Relaxed structures from a DFT study of a Si dangling bond (backed by two Si and one O) near the interface of Al2O3 on Si(001)

They can include metastable forms and reference structures, such as a clean host or a free molecule. Learned potentials proposed many of the starting structures, and made any amorphous part.

A reaction's end (Al54ClH4O93Si104, net moment 1 μB), relaxed in r2SCAN:
256
Lattice="10.8885 0 0 0 10.8885 0 0.0498 0.3116 31.9149" pbc="T T T"
O 1.471 4.257 0.01
O 4.049 7.096 0.096
Si 8.374 2.577 0.548
Si 0.25 5.298 0.516
Si 5.119 5.923 0.526
Si 6.014 10.433 0.491
Si 7.747 8.768 0.627
Si 10.703 0.433 0.681
Si 2.577 3.197 0.677
Si 3.055 8.257 0.7
Si 6.875 1.337 1.84
Si 1.396 6.965 1.794
Si 6.821 6.976 1.827
Si 1.446 1.554 1.939
Si 9.582 4.163 1.863
Si 9.502 9.693 1.88
Si 4.117 4.343 1.974
Si 4.322 9.68 1.99
Si 5.528 2.843 3.144
Si 8.224 5.593 3.147
Si 2.856 0.162 3.22
Si 0.05 8.315 3.164
Si 8.219 0.137 3.343
Si 0.024 2.857 3.31
Si 2.721 5.664 3.3
Si 5.558 8.271 3.36
Si 6.877 4.221 4.529
Si 1.435 9.678 4.537
Si 4.17 1.541 4.589
Si 1.399 4.25 4.631
Si 9.575 6.958 4.551
Si 9.584 1.503 4.671
Si 4.124 6.962 4.66
Si 6.894 9.643 4.698
Si 5.515 5.566 5.932
Si 0.091 0.128 5.951
Si 5.506 0.162 5.979
Si 2.788 2.88 5.955
Si 8.213 2.895 5.966
Si 0.039 5.615 5.962
Si 2.768 8.343 5.967
Si 8.264 8.285 6.001
Si 1.432 1.5 7.32
Si 6.871 1.524 7.339
Si 4.159 4.232 7.304
Si 9.58 4.247 7.33
Si 6.868 6.923 7.325
Si 1.42 6.969 7.325
Si 4.131 9.687 7.334
Si 9.628 9.669 7.326
Si 2.775 0.145 8.7
Si 8.259 0.149 8.672
Si 0.057 2.864 8.674
Si 5.499 2.89 8.68
Si 2.808 5.597 8.659
Si 8.23 5.59 8.704
Si 0.078 8.327 8.696
Si 5.506 8.308 8.673
Si 4.144 1.519 10.02
Si 1.444 4.231 10.005
Si 9.595 6.982 10.037
Si 6.893 9.67 10.02
Si 9.592 1.508 10.073
Si 6.869 4.229 10.055
Si 4.159 6.943 10.055
Si 1.416 9.674 10.082
Si 5.547 0.186 11.337
Si 0.091 5.612 11.334
Si 2.772 2.85 11.379
Si 8.198 2.858 11.424
Si 5.561 5.615 11.428
Si 2.79 8.298 11.408
Si 8.232 8.317 11.418
Si 0.048 0.139 11.46
Si 4.205 9.709 12.647
Si 4.195 4.178 12.69
Si 9.591 4.289 12.66
Si 1.425 1.514 12.794
Si 6.848 1.48 12.822
Si 1.408 6.932 12.765
Si 6.929 6.962 12.845
Si 9.537 9.679 12.836
Si 10.845 2.918 14.015
Si 2.839 5.513 13.997
Si 2.879 10.995 14.04
Si 10.903 8.273 14.142
Si 5.556 8.434 14.072
Si 5.475 2.847 14.169
Si 8.326 5.578 14.184
Si 8.155 0.14 14.264
Si 4.153 7.016 15.236
Si 1.417 4.17 15.334
Si 1.466 9.663 15.341
Si 9.513 1.634 15.508
Si 6.976 4.123 15.483
Si 4.088 1.468 15.57
Si 9.621 6.954 15.665
Si 6.77 9.688 15.722
Si 6.088 6.128 16.132
H 3.751 4.356 16.282
Si 0.451 0.557 16.399
Si 2.107 2.251 16.561
Si 2.685 8.152 16.622
Si 0.537 5.814 16.73
Si 8.027 8.137 17.029
Si 5.585 0.439 17.115
Si 8.011 2.677 17.07
O 1.598 7.015 17.143
O 6.903 6.909 17.336
O 6.968 1.378 17.543
Cl 4.284 4.413 17.469
H 0.114 0.269 17.824
O 3.594 8.737 17.807
O 2.098 2.366 18.225
O 0.449 5.059 18.18
O 8.562 8.784 18.395
O 8.362 3.315 18.491
O 5.177 0.386 18.759
Al 1.578 0.87 19.281
Al 0.948 3.643 19.269
O 1.497 10.044 19.288
Al 6.999 0.877 19.443
Al 3.733 8.263 19.46
O 8.76 0.601 19.636
O 5.441 7.631 19.609
O 0.304 2.046 19.727
O 2.366 4.644 19.76
O 5.287 4.785 19.812
Al 1.115 6.065 19.762
O 7.908 5.572 19.881
Al 6.253 6.155 20.047
O 2.243 7.473 19.999
Al 8.649 9.612 19.957
O 10.683 7.253 20.095
Al 7.715 3.745 20.167
O 6.578 2.331 20.305
O 6.911 10.14 20.329
Al 4.383 0.221 20.439
Al 0.858 8.801 20.364
O 2.845 1.08 20.528
O 0.051 4.754 20.509
Al 3.839 4.461 20.645
Al 9.816 1.551 20.679
Al 9.164 6.547 20.723
O 4.26 9.406 20.713
O 10.177 9.658 20.825
Al 6.003 8.718 20.979
O 8.117 8.07 21.086
O 9.082 3.088 21.224
O 4.1 3.046 21.663
O 6.118 6.618 21.8
O 5.25 0.734 21.902
Al 2.691 1.998 22.04
O 10.603 0.921 22.102
Al 5.838 2.509 22.068
O 6.925 4.054 22.061
O 3.413 5.541 22.059
O 1.382 9.228 22.132
Al 10.496 4.371 22.172
O 1.445 3.267 22.267
O 9.083 5.646 22.28
Al 10.632 10.022 22.542
O 6.212 9.138 22.741
Al 4.682 6.482 22.788
O 7.37 1.666 22.912
Al 8.212 8.425 22.878
Al 6.674 10.931 22.898
Al 8.323 3.118 23.003
Al 2.172 4.697 23.006
O 0.717 5.643 23.051
Al 7.241 5.566 23.105
O 10.001 8.31 23.201
O 8.352 10.201 23.249
O 3.991 7.966 23.297
O 2.106 1.025 23.37
Al 2.44 8.773 23.419
O 10.067 3.143 23.522
Al 0.332 1.726 23.642
O 5.304 2.733 23.972
O 5.494 5.566 24.015
Al 10.904 7.001 23.97
O 7.653 7.148 23.966
O 7.938 4.337 24.335
Al 4.991 9.2 24.276
O 10.716 10.824 24.29
O 2.976 4.084 24.422
O 5.767 10.837 24.507
O 1.474 7.859 24.597
O 3.23 9.842 24.641
Al 4.741 4.197 24.712
Al 9.094 10.472 24.852
Al 2.189 0.46 25.108
Al 5.098 1.429 25.096
O 1.023 2.026 25.401
O 10.251 6.155 25.369
Al 8.866 5.061 25.604
Al 7.384 7.673 25.65
O 3.469 1.593 25.723
O 5.701 8.301 25.657
O 8.535 9.04 25.72
Al 2.307 3.165 25.885
O 8.549 0.611 26.196
Al 1.973 8.411 26.241
O 1.468 10.201 26.434
O 4.472 4.337 26.49
O 1.846 4.927 26.528
O 7.716 6.1 26.454
O 5.884 2.024 26.575
O 9.867 4.225 26.826
O 3.458 7.439 26.772
Al 0.276 5.727 26.925
Al 3.381 5.7 27.078
Al 7.355 1.371 27.194
O 0.78 7.504 27.207
Al 5.182 8.112 27.429
Al 8.22 9.745 27.384
Al 4.716 2.858 27.681
O 7.238 8.286 27.706
Al 0.414 10.864 27.724
O 2.72 2.905 27.762
Al 9.675 2.974 28.005
O 9.942 9.72 27.956
O 7.964 2.646 28.191
Al 7.608 6.584 28.181
O 7.047 10.885 28.227
O 10.611 1.511 28.343
O 5.641 6.534 28.26
O 4.672 9.425 28.39
O 9.427 6.883 28.547
Al 10.629 8.129 28.505
O 0.518 5.214 28.69
O 4.421 1.348 28.774
Al 1.904 4.189 28.935
O 3.308 5.281 28.863
O 1.793 10.933 28.925
Al 2.694 1.536 28.959
O 5.592 3.771 28.959
Al 5.447 10.752 29.126
O 7.953 5.217 29.299
Al 4.998 5.395 29.421
Al 7.273 3.632 29.538
Al 9.807 5.401 29.625
O 9.909 3.509 29.693
O 1.64 2.672 29.923
O 0.564 8.569 29.902
Al 10.84 2.058 30.188
Al 1.405 9.934 30.372
O 5.708 10.927 30.84
O 0.392 0.413 31.031
O 5.539 5.551 31.032
O 7.536 3.155 31.158
O 10.296 6.017 31.166
H 8.218 8.708 31.156
H 3.451 2.895 31.513
O 2.643 9.618 31.481
O 9.789 1.976 31.881

A reaction's end (Al54ClH4O93Si104, net moment 1 μB), relaxed in r2SCAN:
256
Lattice="10.8885 0 0 0 10.8885 0 0.0498 0.3116 31.9149" pbc="T T T"
O 4.052 7.094 0.084
Si 8.374 2.574 0.543
Si 0.254 5.3 0.508
Si 5.12 5.923 0.522
Si 6.014 10.433 0.486
Si 7.747 8.767 0.615
Si 10.701 0.425 0.677
Si 2.58 3.2 0.662
Si 3.059 8.259 0.685
Si 6.874 1.337 1.833
Si 1.398 6.969 1.779
Si 6.822 6.975 1.814
Si 1.447 1.555 1.922
Si 9.584 4.162 1.851
Si 9.5 9.688 1.87
Si 4.114 4.345 1.964
Si 4.322 9.68 1.98
Si 5.524 2.844 3.131
Si 8.223 5.591 3.133
Si 2.854 0.162 3.204
Si 0.049 8.313 3.15
Si 8.218 0.135 3.33
Si 0.025 2.854 3.294
Si 2.718 5.666 3.285
Si 5.557 8.268 3.343
Si 6.872 4.221 4.515
Si 9.572 6.957 4.534
Si 1.431 9.68 4.52
Si 4.167 1.54 4.572
Si 1.395 4.251 4.611
Si 4.12 6.964 4.641
Si 9.582 1.502 4.653
Si 6.894 9.64 4.677
Si 0.087 0.13 5.933
Si 2.782 2.881 5.933
Si 8.21 2.894 5.946
Si 0.035 5.614 5.94
Si 5.506 5.569 5.913
Si 2.765 8.344 5.946
Si 5.505 0.158 5.952
Si 8.259 8.284 5.982
Si 1.426 1.506 7.298
Si 6.866 1.517 7.311
Si 4.146 4.236 7.282
Si 9.576 4.248 7.308
Si 6.86 6.926 7.302
Si 1.415 6.969 7.299
Si 4.132 9.689 7.307
Si 9.622 9.671 7.303
Si 5.493 2.887 8.639
Si 2.789 5.594 8.641
Si 8.254 0.149 8.651
Si 2.778 0.151 8.664
Si 0.05 2.867 8.656
Si 8.222 5.592 8.673
Si 0.075 8.328 8.664
Si 5.498 8.309 8.652
Si 4.131 1.537 9.986
Si 1.419 4.238 10.002
Si 6.866 4.215 10.009
Si 4.148 6.936 10.024
Si 9.587 6.985 10.001
Si 1.421 9.68 10.033
Si 6.883 9.674 9.998
Si 9.588 1.508 10.052
Si 5.539 0.213 11.298
Si 0.05 5.619 11.334
Si 0.07 0.142 11.417
Si 2.762 2.86 11.362
Si 8.188 2.86 11.401
Si 5.546 5.581 11.376
Si 2.767 8.293 11.367
Si 8.239 8.322 11.386
Si 4.191 9.716 12.57
Si 4.182 4.179 12.678
Si 9.552 4.288 12.676
Si 1.381 6.942 12.744
Si 1.417 1.526 12.781
Si 6.836 1.497 12.801
Si 6.929 6.923 12.755
Si 9.569 9.686 12.783
Si 5.582 8.445 13.915
Si 10.845 2.945 14.046
Si 2.832 5.542 13.966
Si 2.857 10.964 14.01
Si 10.877 8.278 14.146
Si 8.203 0.156 14.186
Si 5.451 2.852 14.175
Si 8.274 5.56 14.196
Si 4.168 7.09 15.1
Si 1.452 4.208 15.336
Si 1.437 9.688 15.338
Si 4.078 1.423 15.523
Si 9.481 1.654 15.513
Si 6.858 4.175 15.546
Si 6.861 9.624 15.482
Si 9.575 6.941 15.664
Si 0.446 0.605 16.398
Si 5.679 5.977 16.435
Si 2.128 2.291 16.553
Si 2.707 8.178 16.575
Si 0.541 5.838 16.728
Si 7.915 8.106 17.001
Si 7.978 2.718 17.111
O 1.551 7.092 17.057
O 6.757 6.92 17.265
O 6.921 1.414 17.597
Si 5.216 1.495 17.58
Cl 4.083 5.258 17.578
H 0.139 0.298 17.825
O 3.611 8.697 17.789
H 4.943 2.908 17.9
O 2.17 2.348 18.23
O 0.531 5.088 18.187
O 8.477 8.746 18.362
O 8.358 3.347 18.526
O 5.074 0.602 18.96
Al 1.582 0.866 19.294
Al 0.978 3.648 19.286
O 1.509 10.04 19.276
Al 3.738 8.256 19.447
Al 7.006 0.835 19.489
O 8.77 0.575 19.638
O 0.302 2.053 19.698
O 5.422 7.585 19.672
O 2.406 4.616 19.8
Al 1.14 6.062 19.784
O 5.435 4.68 19.945
O 7.936 5.581 19.909
Al 8.647 9.573 19.934
O 2.252 7.471 20.002
Al 6.282 6.139 20.119
O 10.7 7.249 20.104
Al 7.679 3.755 20.213
O 6.9 10.1 20.29
O 6.641 2.281 20.389
Al 0.869 8.799 20.359
O 0.066 4.755 20.508
Al 4.326 0.248 20.566
O 2.77 1.063 20.614
Al 9.817 1.555 20.673
Al 3.903 4.419 20.657
Al 9.193 6.537 20.747
O 4.253 9.414 20.704
O 10.181 9.646 20.81
Al 5.979 8.731 20.989
O 8.135 8.06 21.093
O 9.101 3.092 21.248
O 4.108 3.003 21.689
O 6.158 6.601 21.859
O 5.258 0.713 21.989
O 10.604 0.917 22.101
Al 2.652 2.027 22.084
Al 5.857 2.491 22.121
O 6.951 4.035 22.115
O 3.46 5.519 22.066
O 1.389 9.232 22.133
Al 10.523 4.349 22.176
O 1.437 3.307 22.257
O 9.113 5.64 22.309
Al 10.63 10.015 22.531
Al 4.706 6.471 22.819
O 6.206 9.136 22.751
Al 8.219 8.407 22.88
O 7.39 1.653 22.984
Al 8.345 3.108 23.035
Al 2.191 4.715 23.007
O 0.739 5.659 23.049
Al 6.685 10.923 22.96
Al 7.26 5.554 23.141
O 10.009 8.308 23.202
O 3.992 7.952 23.311
O 8.351 10.18 23.264
O 2.08 1.052 23.411
Al 2.441 8.769 23.424
O 10.087 3.131 23.552
Al 0.302 1.69 23.686
O 5.307 2.723 24.002
Al 10.906 6.997 23.973
O 7.671 7.143 23.989
O 5.503 5.558 24.059
Al 4.989 9.192 24.291
O 10.703 10.816 24.296
O 2.971 4.066 24.425
O 7.957 4.329 24.367
O 1.473 7.863 24.607
O 3.238 9.855 24.627
O 5.784 10.817 24.564
Al 4.736 4.186 24.732
Al 9.088 10.458 24.866
Al 2.196 0.457 25.132
Al 5.101 1.417 25.122
O 10.261 6.154 25.379
O 1.012 2.003 25.455
Al 8.876 5.067 25.626
O 3.472 1.589 25.748
Al 7.386 7.668 25.666
O 5.7 8.285 25.667
O 8.538 9.031 25.742
Al 2.296 3.161 25.902
O 8.556 0.603 26.209
Al 1.966 8.398 26.255
O 1.471 10.187 26.438
O 4.463 4.328 26.507
O 1.846 4.928 26.528
O 7.722 6.1 26.474
O 5.884 2.021 26.595
O 9.878 4.23 26.843
O 3.454 7.433 26.783
Al 0.282 5.723 26.937
Al 3.377 5.695 27.091
Al 7.36 1.368 27.202
O 0.777 7.498 27.223
Al 5.179 8.106 27.438
Al 8.222 9.742 27.402
Al 4.709 2.852 27.692
O 7.234 8.287 27.725
Al 0.412 10.866 27.72
O 2.71 2.908 27.781
Al 9.679 2.973 28.012
O 9.946 9.718 27.97
O 7.968 2.648 28.193
Al 7.606 6.585 28.197
O 7.049 10.885 28.238
O 5.638 6.53 28.268
O 10.606 1.506 28.353
O 4.666 9.425 28.389
Al 10.629 8.126 28.52
O 9.424 6.884 28.561
O 0.524 5.214 28.704
O 4.413 1.344 28.782
O 3.305 5.278 28.879
O 1.788 10.928 28.922
Al 2.687 1.532 28.967
O 5.59 3.765 28.966
Al 1.903 4.185 28.968
Al 5.443 10.751 29.126
O 7.952 5.214 29.308
Al 4.997 5.389 29.427
Al 7.272 3.629 29.538
Al 9.805 5.399 29.63
O 9.911 3.508 29.7
O 1.635 2.661 29.941
O 0.567 8.556 29.918
Al 10.833 2.049 30.191
Al 1.404 9.93 30.369
O 5.705 10.928 30.838
O 0.387 0.402 31.029
O 5.547 5.544 31.034
H 8.215 8.71 31.142
O 7.533 3.144 31.155
O 10.29 6.021 31.168
H 3.465 2.904 31.502
O 2.654 9.624 31.469
O 9.785 1.967 31.879
O 1.528 4.575 31.906

A reaction's end (Al54ClH3O93Si104), relaxed in r2SCAN:
255
Lattice="10.8885 0 0 0 10.8885 0 0.0498 0.3116 31.9149" pbc="T T T"
O 1.463 4.258 0.022
O 4.043 7.102 0.102
Si 8.374 2.583 0.549
Si 0.245 5.304 0.519
Si 5.112 5.929 0.531
Si 6.011 10.437 0.491
Si 7.743 8.772 0.631
Si 10.701 0.439 0.682
Si 2.572 3.201 0.682
Si 3.05 8.264 0.708
Si 6.87 1.345 1.839
Si 1.389 6.972 1.798
Si 6.814 6.983 1.831
Si 1.44 1.56 1.944
Si 9.574 4.173 1.866
Si 9.497 9.701 1.882
Si 4.109 4.351 1.978
Si 4.319 9.689 1.993
Si 5.521 2.85 3.145
Si 2.85 0.169 3.223
Si 8.216 5.6 3.151
Si 0.042 8.323 3.167
Si 8.212 0.145 3.344
Si 0.017 2.865 3.311
Si 2.713 5.672 3.303
Si 5.552 8.28 3.363
Si 6.866 4.229 4.532
Si 1.426 9.688 4.539
Si 4.162 1.551 4.591
Si 1.389 4.26 4.633
Si 9.566 6.967 4.554
Si 9.574 1.513 4.671
Si 4.114 6.973 4.66
Si 6.887 9.653 4.701
Si 5.502 5.577 5.932
Si 0.081 0.14 5.951
Si 5.497 0.172 5.981
Si 2.778 2.89 5.956
Si 8.203 2.905 5.967
Si 0.029 5.625 5.964
Si 8.254 8.295 6.005
Si 2.758 8.353 5.968
Si 1.42 1.514 7.32
Si 6.859 1.536 7.34
Si 4.144 4.247 7.306
Si 9.567 4.258 7.331
Si 6.853 6.934 7.324
Si 1.409 6.982 7.326
Si 4.12 9.699 7.334
Si 9.618 9.683 7.326
Si 2.762 0.158 8.698
Si 8.248 0.161 8.673
Si 0.043 2.875 8.675
Si 5.488 2.906 8.677
Si 2.791 5.61 8.663
Si 8.215 5.602 8.702
Si 0.068 8.342 8.695
Si 5.492 8.319 8.674
Si 4.129 1.538 10.012
Si 1.42 4.247 10.008
Si 9.578 6.998 10.03
Si 6.879 9.681 10.018
Si 9.581 1.517 10.077
Si 6.857 4.24 10.057
Si 4.142 6.957 10.058
Si 1.402 9.692 10.083
Si 5.535 0.206 11.327
Si 0.06 5.63 11.34
Si 2.754 2.867 11.371
Si 8.183 2.864 11.43
Si 5.544 5.625 11.429
Si 2.765 8.311 11.412
Si 8.229 8.339 11.419
Si 0.037 0.152 11.47
Si 4.185 9.735 12.631
Si 4.169 4.192 12.682
Si 9.563 4.302 12.673
Si 1.408 1.542 12.798
Si 6.836 1.482 12.828
Si 1.374 6.948 12.77
Si 6.919 6.986 12.829
Si 9.529 9.692 12.853
Si 2.818 5.536 13.985
Si 5.549 8.483 14.037
Si 2.865 11.021 14.046
Si 10.842 2.958 14.05
Si 5.454 2.861 14.151
Si 8.312 5.588 14.187
Si 10.875 8.284 14.18
Si 8.152 0.148 14.286
Si 4.157 7.047 15.159
Si 1.447 4.2 15.353
Si 1.455 9.692 15.352
Si 9.504 1.664 15.526
Si 6.903 4.171 15.467
Si 4.098 1.49 15.566
Si 9.589 6.934 15.704
Si 6.754 9.675 15.726
Si 0.47 0.61 16.411
Si 5.703 5.891 16.425
Si 2.153 2.299 16.576
Si 2.7 8.16 16.597
Si 0.546 5.819 16.756
Si 7.911 8.046 17.045
Si 5.58 0.434 17.104
Si 7.956 2.722 17.062
O 1.576 7.059 17.105
O 6.759 6.836 17.287
O 6.954 1.385 17.516
Cl 4.206 4.852 17.463
H 0.15 0.308 17.837
O 3.622 8.706 17.792
O 2.168 2.375 18.242
O 0.516 5.064 18.211
O 8.451 8.696 18.416
O 8.263 3.349 18.494
O 5.186 0.369 18.746
Al 1.603 0.852 19.283
Al 1.03 3.62 19.282
O 1.513 10.024 19.278
Al 7.01 0.87 19.427
Al 3.74 8.252 19.454
O 8.77 0.586 19.599
O 5.438 7.6 19.626
O 0.323 2.036 19.694
O 2.452 4.62 19.767
Al 1.155 6.035 19.799
O 5.469 4.683 19.93
O 7.938 5.604 19.888
Al 8.635 9.602 19.944
O 2.256 7.458 19.997
Al 6.286 6.161 20.081
O 10.703 7.214 20.12
Al 7.601 3.769 20.178
O 6.569 2.272 20.344
O 6.902 10.145 20.335
Al 4.423 0.204 20.439
Al 0.866 8.782 20.357
O 2.879 1.056 20.517
O 0.16 4.688 20.547
Al 9.81 1.576 20.64
Al 3.93 4.419 20.641
Al 9.151 6.595 20.736
O 4.274 9.392 20.707
O 10.175 9.631 20.799
Al 6.011 8.707 20.996
O 8.1 8.087 21.104
O 9.049 3.099 21.189
O 4.13 3.015 21.679
O 6.129 6.622 21.827
O 5.23 0.707 21.946
O 10.607 0.919 22.056
Al 2.77 1.922 22.061
Al 5.848 2.478 22.103
O 6.93 4.039 22.094
O 3.441 5.499 22.054
O 1.385 9.212 22.116
Al 10.453 4.398 22.166
O 9.092 5.667 22.277
O 1.49 3.147 22.357
Al 10.639 10.023 22.52
Al 4.681 6.469 22.798
O 6.219 9.127 22.76
O 7.368 1.649 22.938
Al 8.214 8.427 22.901
Al 6.673 10.915 22.93
Al 8.324 3.102 22.998
Al 2.187 4.645 22.991
O 0.733 5.606 23.045
Al 7.24 5.56 23.13
O 10.007 8.296 23.183
O 3.99 7.963 23.284
O 8.359 10.2 23.262
O 2.156 0.918 23.35
Al 2.433 8.765 23.416
Al 0.401 1.775 23.548
O 10.067 3.147 23.478
O 5.305 2.719 23.995
O 5.503 5.564 24.03
Al 10.909 6.98 23.95
O 7.67 7.14 23.984
O 7.954 4.329 24.342
Al 4.984 9.177 24.296
O 10.747 10.818 24.256
O 2.996 4.098 24.435
O 5.748 10.818 24.528
O 1.47 7.836 24.581
Al 4.757 4.192 24.727
O 3.208 9.772 24.715
Al 9.133 10.478 24.851
Al 2.157 0.443 25.103
Al 5.083 1.412 25.114
O 1.036 2.043 25.33
O 10.261 6.147 25.361
Al 8.876 5.059 25.61
O 3.452 1.569 25.724
Al 7.404 7.675 25.666
O 5.713 8.283 25.662
O 8.558 9.044 25.719
Al 2.313 3.155 25.872
O 8.567 0.611 26.198
Al 1.996 8.429 26.21
O 1.44 10.211 26.44
O 4.49 4.336 26.503
O 1.853 4.916 26.543
O 7.728 6.095 26.463
O 5.88 2.013 26.585
O 9.881 4.224 26.828
O 3.469 7.434 26.77
Al 0.289 5.737 26.921
Al 3.389 5.698 27.075
Al 7.364 1.371 27.189
O 0.798 7.514 27.192
Al 5.185 8.107 27.429
Al 8.233 9.749 27.382
Al 4.726 2.861 27.692
O 7.253 8.287 27.697
Al 0.411 10.86 27.743
O 2.726 2.896 27.753
Al 9.68 2.977 28.005
O 9.944 9.72 27.975
O 7.969 2.651 28.186
Al 7.618 6.587 28.187
O 7.057 10.887 28.227
O 10.618 1.516 28.345
O 5.655 6.54 28.272
O 4.682 9.426 28.386
O 9.44 6.885 28.543
Al 10.648 8.127 28.497
O 0.525 5.224 28.691
O 4.427 1.351 28.784
Al 1.909 4.19 28.908
O 3.317 5.277 28.86
O 1.798 10.934 28.933
Al 2.699 1.537 28.958
O 5.602 3.773 28.968
Al 5.455 10.754 29.124
O 7.963 5.222 29.306
Al 5.004 5.397 29.425
Al 7.285 3.636 29.537
Al 9.817 5.407 29.624
O 9.913 3.514 29.693
O 1.646 2.682 29.916
O 0.579 8.567 29.899
Al 10.848 2.067 30.188
Al 1.407 9.937 30.376
O 5.711 10.925 30.84
O 0.392 0.419 31.032
O 5.536 5.556 31.039
O 7.538 3.156 31.158
O 10.295 6.023 31.169
H 8.214 8.71 31.161
H 3.447 2.896 31.521
O 2.639 9.629 31.494
O 9.791 1.985 31.885
